Relaxed structures: Pnma Sr2Sn(001) on Pnma Sr2Si(001)

1 cell of Sr2Sn(001) on 1 of Sr2Si(001), with [010] along [010]; the film is strained by −3.5% and −4.3% in the plane and +3.2% along its normal. The learned potential PET-MAD placed the film on the substrate, for up to three pairs of terminations. DFT then relaxed up to 6 Å on each side of the interface, with the rest of the substrate held and the rest of the film rigid, and the same atoms of each slab alone.

The interface (10 Si, 10 Sn and 40 Sr atoms), relaxed in r2SCAN+rVV10:
60
Lattice="5.1204 0 0 0 8.0908 0 0 0 61.44" pbc="T T F"
Sr 3.841 3.73 6.611
Sr 1.273 7.057 7.243
Si 1.279 2.076 7.391
Sr 3.838 1.156 8.978
Si 3.834 6.065 9.032
Sr 1.278 4.011 9.823
Sr 1.283 8.001 11.275
Si 3.84 2.051 11.983
Sr 3.84 5.275 12.22
Sr 1.28 2.816 13.709
Si 1.28 6.04 13.946
Sr 3.84 0.155 14.641
Sr 3.84 4.2 16.068
Si 1.28 1.994 16.763
Sr 1.28 6.861 17
Sr 3.84 1.23 18.488
Si 3.84 6.096 18.726
Sr 1.28 3.891 19.421
Sr 1.28 7.936 20.848
Si 3.84 2.051 21.543
Sr 3.84 5.275 21.78
Sr 1.28 2.816 23.268
Si 1.28 6.04 23.506
Sr 3.841 0.152 24.186
Sr 3.844 4.207 25.632
Si 1.285 2 26.306
Sr 1.283 6.843 26.574
Sr 3.846 1.219 27.966
Si 3.844 6.1 28.323
Sr 1.286 3.896 29.029
Sr 1.289 7.98 30.413
Sn 3.85 2.087 31.135
Sr 3.849 5.456 31.46
Sr 1.29 2.847 33.031
Sn 1.29 6.184 33.434
Sr 3.851 0.286 34.179
Sr 3.85 4.327 35.54
Sn 1.29 2.132 36.264
Sr 1.291 6.884 36.701
Sr 3.851 1.385 38.194
Sn 3.851 6.132 38.628
Sr 1.291 3.939 39.353
Sr 1.296 7.986 40.742
Sn 3.854 2.089 41.465
Sr 3.853 5.427 41.9
Sr 1.293 2.835 43.397
Sn 1.293 6.179 43.832
Sr 3.854 0.281 44.556
Sr 3.85 4.327 45.944
Sn 1.29 2.132 46.667
Sr 1.291 6.884 47.105
Sr 3.851 1.385 48.597
Sn 3.851 6.132 49.032
Sr 1.291 3.939 49.757
Sr 1.295 8.01 51.118
Sn 3.853 2.048 51.933
Sr 3.851 5.329 52.245
Sr 1.291 2.943 53.958
Sn 1.291 6.234 54.003
Sr 3.853 7.961 54.825

The strained slab of Pnma Sr2Sn(001) alone (10 Sn and 20 Sr atoms), relaxed in r2SCAN+rVV10:
30
Lattice="5.1204 0 0 0 8.0908 0 0 0 38.4" pbc="T T F"
Sr 1.294 0.292 7.024
Sn 3.854 2.026 7.794
Sr 3.855 5.336 7.948
Sr 1.294 2.922 9.61
Sn 1.295 6.229 9.914
Sr 3.855 0.272 10.724
Sr 3.853 4.324 12.092
Sn 1.294 2.128 12.816
Sr 1.294 6.88 13.253
Sr 3.854 1.382 14.745
Sn 3.855 6.128 15.18
Sr 1.294 3.936 15.905
Sr 1.299 7.982 17.294
Sn 3.857 2.086 18.017
Sr 3.857 5.423 18.451
Sr 1.296 2.831 19.949
Sn 1.296 6.175 20.384
Sr 3.857 0.277 21.108
Sr 3.853 4.324 22.495
Sn 1.294 2.128 23.219
Sr 1.294 6.88 23.657
Sr 3.854 1.382 25.149
Sn 3.855 6.128 25.584
Sr 1.294 3.936 26.309
Sr 1.298 8.007 27.67
Sn 3.857 2.044 28.485
Sr 3.854 5.325 28.797
Sr 1.294 2.94 30.51
Sn 1.294 6.23 30.555
Sr 3.856 7.957 31.377
